Computed properties of Fr2PIBr4 (I4mm)

Fr2PIBr4 was derived from Fr2PBr5 (I4mm; itself a constructed crystal) by replacing 20% of the Br by I in an ordered pattern.

We optimised the atoms and lattice with plane-wave HSE06, keeping the symmetry. For comparison we relaxed it with r2SCAN and the machine-learned potential PET-MAD-S 1.6.

Computing times, on virtual CPUs of a shared AMD EPYC server
Method | k-points | One run
HSE06 | 4×4×4 | 92 s on 4 CPUs
r2SCAN | 4×4×4 | 72 s on 1 CPU
r2SCAN+D3(BJ)-ATM | 4×4×4 | 45 s on 1 CPU
PBE0 | 2×2×2 | 54 s on 1 CPU
PET-MAD-S 1.6 | n/a | under 1 s on 1 CPU
One run is the wall time to compute the 8-atom cell from scratch, at fixed geometry with those k-points, plus any analysis of its bands, orbitals and charges, which differs between methods. Semilocal runs correct the energies, forces and stresses of PBE0 for a coarse k-mesh, and a single run's time leaves them out.

Spin-orbit coupling is left out of the properties listed below, though the crystal holds I. The formation energy's elemental references include the Br2 molecule, the I2 molecule and orthorhombic P.

Method | Band gap (eV) | Formation energy (eV/atom) | Volume per atom (Å³) | Bulk modulus (GPa)
HSE06 | 3.10 | −1.112 | 43.91 | n/a
r2SCAN | 2.49 | −1.249 | 42.83 | n/a
PET-MAD-S 1.6 | n/a | −1.263 | 40.68 | 13

In HSE06 the gap is indirect.

At 0 K, HSE06 finds no imaginary vibration at the zone centre. Its HSE06 energy of mixing from Fr2PBr5 and Fr2PI5 in the I4mm structure is +8 meV/atom.

The crystal is tetragonal (I4mm). Its primitive cell in JSON:
{"lattice_angstrom": [[0.0, 5.0435, -5.901], [0.0, 5.0435, 5.901], [5.901, -5.0435, 0.0]], "species": ["P", "I", "Br", "Br", "Br", "Br", "Fr", "Fr"], "fractional": [[0.7652, 0.7652, 0.0], [0.0109, 0.0109, 0.0], [0.9659, 0.5296, 0.0], [0.9659, 0.9659, 0.4363], [0.5296, 0.9659, 0.0], [0.5296, 0.5296, 0.5637], [0.4975, 0.9975, 0.5], [0.9975, 0.4975, 0.5]]}